Relaxed point defects in Pd6B (C2/c)

Each is one defect in a periodic cell, named by the atoms that it adds and removes. Nearby atoms may have rearranged, and its site needn't be the most stable one. Unless it was free, the lattice is the bulk crystal's, which may come from another functional.

One interstitial Co atom (B10CoPd60, net moment 3.6 μB), relaxed in r2SCAN with the lattice free:
71
Lattice="-0.0457 -8.6248 -0.0265 -0.763 12.9039 -9.338 11.5329 0.0327 -9.3853" pbc="T T T"
B 10.358 9.38 -16.403
B 7.847 5.035 -16.302
Pd 6.993 12.017 -15.374
Pd 6.958 6.578 -15.309
Pd 9.473 2.195 -15.199
Pd 9.51 7.919 -15.216
Pd 7.074 9.289 -15.161
Pd 9.557 5.108 -15.122
Pd 7.417 4.874 -13.362
Pd 10.551 -1.944 -13.051
Pd 10.341 0.807 -12.911
Pd 7.842 2.095 -12.924
Pd 5.233 3.463 -12.892
Pd 10.331 3.566 -12.935
Pd 5.331 6.464 -12.92
Pd 7.882 7.782 -12.869
Pd 5.424 9.32 -12.898
Co 9.033 5.367 -11.88
B 9.511 -0.664 -11.727
B 7 3.544 -11.739
B 4.531 7.927 -11.681
B 2.188 12.206 -11.653
Pd 6.294 5.093 -10.61
Pd 11.106 -6.429 -10.54
Pd 11.111 -3.509 -10.529
Pd 6.185 -0.676 -10.531
Pd 11.188 -0.642 -10.529
Pd 8.683 0.819 -10.536
Pd 6.164 2.118 -10.522
Pd 3.804 3.605 -10.49
Pd 1.284 5.054 -10.517
Pd 3.754 6.429 -10.504
Pd 1.34 7.904 -10.486
Pd 3.739 9.386 -10.491
Pd 1.282 10.751 -10.495
Pd 8.671 3.508 -10.417
Pd 8.616 -1.842 -10.164
Pd 6.951 -5.044 -8.278
Pd 7.033 0.703 -8.264
Pd 9.494 -6.416 -8.201
Pd 9.406 -3.565 -8.208
Pd 6.887 -2.163 -8.221
Pd 4.536 -0.742 -8.23
Pd 2.045 0.699 -8.223
Pd 4.585 2.154 -8.214
Pd 2.118 3.532 -8.227
Pd -0.372 5.038 -8.229
Pd 4.522 5.009 -8.229
Pd 2.145 6.482 -8.227
Pd -0.347 7.881 -8.206
Pd -0.308 10.794 -8.197
Pd 9.626 -0.625 -8.098
B 1.305 4.995 -7.05
B 6.136 -3.65 -7.004
B 3.736 0.713 -7.014
Pd 5.255 -5.083 -5.861
Pd 0.417 3.57 -5.851
Pd 0.505 6.521 -5.895
Pd 2.89 -3.615 -5.84
Pd 5.278 -2.178 -5.834
Pd 2.897 -0.752 -5.85
Pd 0.452 0.726 -5.831
Pd 5.435 0.686 -5.826
Pd 2.874 2.164 -5.832
Pd 3.705 -7.861 -3.562
Pd 3.633 -5.022 -3.555
Pd 1.241 -3.562 -3.557
Pd 1.309 -0.641 -3.568
Pd 3.685 -2.205 -3.533
Pd 1.291 2.149 -3.534
B 0.445 -5.013 -2.342
